Relaxed structures: Fm-3m TbAs(100) on Fm-3m SnF3(100)

9 cells of TbAs(100) on 4 of SnF3(100), with [01-1] along [011]; the film is strained by −0.6% and −0.6% in the plane and +0.4% along its normal. The learned potential PET-MAD placed the film on the substrate, for up to three pairs of terminations. DFT then relaxed up to 6 Å on each side of the interface, with the rest of the substrate held and the rest of the film rigid, and the same atoms of each slab alone.

The interface (36 As, 120 F, 40 Sn and 36 Tb atoms), relaxed in r2SCAN+rVV10:
232
Lattice="12.279 0 0 0 12.279 0 0 0 44.8" pbc="T T F"
F 6.086 0.199 7.014
F 12.225 0.199 7.014
F 6.086 6.338 7.014
F 12.225 6.338 7.014
F 1.417 4.397 8.634
F 7.556 4.397 8.634
F 1.417 10.536 8.634
F 7.556 10.536 8.634
Sn 3.082 2.627 8.696
Sn 9.221 2.627 8.696
F 4.707 4.386 8.67
F 10.847 4.386 8.67
Sn 3.082 8.767 8.696
Sn 9.221 8.767 8.696
F 4.707 10.525 8.67
F 10.847 10.525 8.67
Sn 6.131 5.793 8.843
Sn 12.27 5.793 8.843
Sn 6.131 11.933 8.843
Sn 12.27 11.933 8.843
F 1.4 1.028 9.305
F 4.718 1.019 9.343
F 7.539 1.028 9.305
F 10.858 1.019 9.343
F 1.4 7.168 9.305
F 4.718 7.159 9.343
F 7.539 7.168 9.305
F 10.858 7.159 9.343
F 3.069 3.047 10.839
F 9.208 3.047 10.839
F 0.011 5.295 10.765
F 6.151 5.295 10.765
F 3.069 9.187 10.839
F 9.208 9.187 10.839
F 0.011 11.434 10.765
F 6.151 11.434 10.765
Sn 0 0 12.869
Sn 6.139 0 12.869
F 1.667 1.667 12.869
F 4.472 1.667 12.869
F 7.807 1.667 12.869
F 10.612 1.667 12.869
Sn 3.07 3.07 12.869
Sn 9.209 3.07 12.869
F 1.667 4.472 12.869
F 4.472 4.472 12.869
F 7.807 4.472 12.869
F 10.612 4.472 12.869
Sn 0 6.139 12.869
Sn 6.139 6.139 12.869
F 1.667 7.807 12.869
F 4.472 7.807 12.869
F 7.807 7.807 12.869
F 10.612 7.807 12.869
Sn 3.07 9.209 12.869
Sn 9.209 9.209 12.869
F 1.667 10.612 12.869
F 4.472 10.612 12.869
F 7.807 10.612 12.869
F 10.612 10.612 12.869
F 3.07 3.07 14.852
F 9.209 3.07 14.852
F 3.07 9.209 14.852
F 9.209 9.209 14.852
F 0 0 15.227
F 6.139 0 15.227
F 0 6.139 15.227
F 6.139 6.139 15.227
Sn 0 0 17.21
Sn 6.139 0 17.21
F 1.402 1.402 17.21
F 4.737 1.402 17.21
F 7.542 1.402 17.21
F 10.877 1.402 17.21
Sn 3.07 3.07 17.21
Sn 9.209 3.07 17.21
F 1.402 4.737 17.21
F 4.737 4.737 17.21
F 7.542 4.737 17.21
F 10.877 4.737 17.21
Sn 0 6.139 17.21
Sn 6.139 6.139 17.21
F 1.402 7.542 17.21
F 4.737 7.542 17.21
F 7.542 7.542 17.21
F 10.877 7.542 17.21
Sn 3.07 9.209 17.21
Sn 9.209 9.209 17.21
F 1.402 10.877 17.21
F 4.737 10.877 17.21
F 7.542 10.877 17.21
F 10.877 10.877 17.21
F 0 0 19.193
F 6.139 0 19.193
F 0 6.139 19.193
F 6.139 6.139 19.193
F 3.07 3.07 19.568
F 9.209 3.07 19.568
F 3.07 9.209 19.568
F 9.209 9.209 19.568
Sn 0 0 21.551
Sn 6.139 0 21.551
F 1.667 1.667 21.551
F 4.472 1.667 21.551
F 7.807 1.667 21.551
F 10.612 1.667 21.551
Sn 3.07 3.07 21.551
Sn 9.209 3.07 21.551
F 1.667 4.472 21.551
F 4.472 4.472 21.551
F 7.807 4.472 21.551
F 10.612 4.472 21.551
Sn 0 6.139 21.551
Sn 6.139 6.139 21.551
F 1.667 7.807 21.551
F 4.472 7.807 21.551
F 7.807 7.807 21.551
F 10.612 7.807 21.551
Sn 3.07 9.209 21.551
Sn 9.209 9.209 21.551
F 1.667 10.612 21.551
F 4.472 10.612 21.551
F 7.807 10.612 21.551
F 10.612 10.612 21.551
F 6.189 4.859 23.53
F 3.075 9.138 23.53
F 9.096 9.22 23.521
F 9.18 2.942 23.592
F 2.963 3.136 23.556
F 0.621 5.765 23.701
F 0.928 12.02 23.819
F 6.529 11.394 23.941
F 5.663 1.744 24.13
F 10.723 7.208 24.518
F 10.91 0.916 24.814
F 7.775 6.832 24.8
F 4.924 6.941 24.886
F 11.588 10.163 24.87
F 10.965 4.277 25.08
F 8.148 0.92 25.254
Sn 6.316 5.536 25.333
Sn 6.243 0.381 25.401
Sn 12.269 11.856 25.541
Sn 3.375 2.354 25.624
Sn 12.128 5.945 25.605
Sn 9.328 8.388 25.556
F 4.384 12.089 25.628
Sn 9.635 2.606 25.653
F 7.689 4.213 25.791
F 4.862 4.308 25.874
Sn 3.83 8.688 25.92
F 1.022 1.172 26.051
F 2.473 7.251 26.666
F 1.399 10.92 26.688
F 6.1 1.851 26.805
F 6.616 11.268 26.796
F 2.075 3.49 26.854
F 9.992 6.701 26.892
F 10.809 11.516 26.903
F 6.326 6.627 26.985
Tb 2.037 6.891 28.895
As 4.102 8.982 28.923
Tb 1.954 11.029 28.932
As 3.999 0.768 29.018
Tb 6.117 2.757 28.971
Tb 1.99 2.869 29.014
As 12.233 8.908 29.035
Tb 6.168 11.028 29.005
Tb 10.239 11.023 29.039
As 8.225 0.782 29.126
As 8.152 4.788 29.138
As 4.11 4.862 29.112
As 12.215 4.866 29.088
Tb 10.174 6.871 29.085
As 8.173 8.964 29.077
As 12.254 0.833 29.158
Tb 10.205 2.815 29.237
Tb 6.151 6.875 29.175
Tb 4.052 0.767 31.924
Tb 12.257 8.939 31.926
Tb 4.053 8.953 31.932
Tb 8.149 0.753 31.974
Tb 12.266 0.754 31.985
As 2.019 2.82 32.017
As 6.101 2.789 31.989
Tb 4.057 4.848 31.957
Tb 8.148 4.846 31.99
Tb 12.266 4.872 31.969
As 2.03 6.912 31.964
As 10.197 6.899 32.043
Tb 8.167 8.957 31.963
As 2.02 10.981 31.962
As 6.099 10.996 31.985
As 10.217 10.991 32.012
As 10.211 2.811 32.06
As 6.108 6.913 32.052
As 4.065 0.762 34.884
As 8.158 0.762 34.884
As 12.251 0.762 34.884
Tb 2.02 2.808 34.914
Tb 6.113 2.808 34.914
Tb 10.206 2.808 34.914
As 4.065 4.855 34.884
As 8.158 4.855 34.884
As 12.251 4.855 34.884
Tb 2.02 6.901 34.914
Tb 6.113 6.901 34.914
Tb 10.206 6.901 34.914
As 4.065 8.948 34.884
As 8.158 8.948 34.884
As 12.251 8.948 34.884
Tb 2.02 10.994 34.914
Tb 6.113 10.994 34.914
Tb 10.206 10.994 34.914
Tb 4.064 0.765 37.711
Tb 8.157 0.765 37.711
Tb 12.25 0.765 37.711
Tb 4.064 4.858 37.711
Tb 8.157 4.858 37.711
Tb 12.25 4.858 37.711
Tb 4.064 8.951 37.711
Tb 8.157 8.951 37.711
Tb 12.25 8.951 37.711
As 2.02 2.81 37.854
As 6.113 2.81 37.854
As 10.206 2.81 37.854
As 2.02 6.903 37.854
As 6.113 6.903 37.854
As 10.206 6.903 37.854
As 2.02 10.996 37.854
As 6.113 10.996 37.854
As 10.206 10.996 37.854

The strained slab of Fm-3m TbAs(100) alone (36 As and 36 Tb atoms), relaxed in r2SCAN+rVV10:
72
Lattice="12.279 0 0 0 12.279 0 0 0 22.4" pbc="T T F"
As 4.051 0.668 6.793
As 8.144 0.668 6.793
As 12.237 0.668 6.793
As 4.051 4.761 6.793
As 8.144 4.761 6.793
As 12.237 4.761 6.793
As 4.051 8.854 6.793
As 8.144 8.854 6.793
As 12.237 8.854 6.793
Tb 2.003 2.716 6.94
Tb 6.096 2.716 6.94
Tb 10.189 2.716 6.94
Tb 2.003 6.809 6.94
Tb 6.096 6.809 6.94
Tb 10.189 6.809 6.94
Tb 2.003 10.902 6.94
Tb 6.096 10.902 6.94
Tb 10.189 10.902 6.94
Tb 4.051 0.667 9.731
Tb 8.144 0.667 9.731
Tb 12.237 0.667 9.731
Tb 4.051 4.76 9.731
Tb 8.144 4.76 9.731
Tb 12.237 4.76 9.731
Tb 4.051 8.853 9.731
Tb 8.144 8.853 9.731
Tb 12.237 8.853 9.731
As 2.004 2.714 9.77
As 6.097 2.714 9.77
As 10.19 2.714 9.77
As 2.004 6.806 9.77
As 6.097 6.806 9.77
As 10.19 6.806 9.77
As 2.004 10.9 9.77
As 6.097 10.9 9.77
As 10.19 10.9 9.77
As 4.052 0.664 12.637
As 8.145 0.664 12.637
As 12.238 0.664 12.637
As 4.052 4.757 12.637
As 8.145 4.757 12.637
As 12.238 4.757 12.637
As 4.052 8.85 12.637
As 8.145 8.85 12.637
As 12.238 8.85 12.637
Tb 2.007 2.711 12.666
Tb 6.101 2.711 12.666
Tb 10.194 2.711 12.666
Tb 2.007 6.804 12.666
Tb 6.101 6.804 12.666
Tb 10.194 6.804 12.666
Tb 2.007 10.897 12.666
Tb 6.101 10.897 12.666
Tb 10.194 10.897 12.666
Tb 4.052 0.667 15.464
Tb 8.145 0.667 15.464
Tb 12.238 0.667 15.464
Tb 4.052 4.76 15.464
Tb 8.145 4.76 15.464
Tb 12.238 4.76 15.464
Tb 4.052 8.853 15.464
Tb 8.145 8.853 15.464
Tb 12.238 8.853 15.464
As 2.007 2.712 15.607
As 6.1 2.712 15.607
As 10.193 2.712 15.607
As 2.007 6.805 15.607
As 6.1 6.805 15.607
As 10.193 6.805 15.607
As 2.007 10.898 15.607
As 6.1 10.898 15.607
As 10.193 10.898 15.607
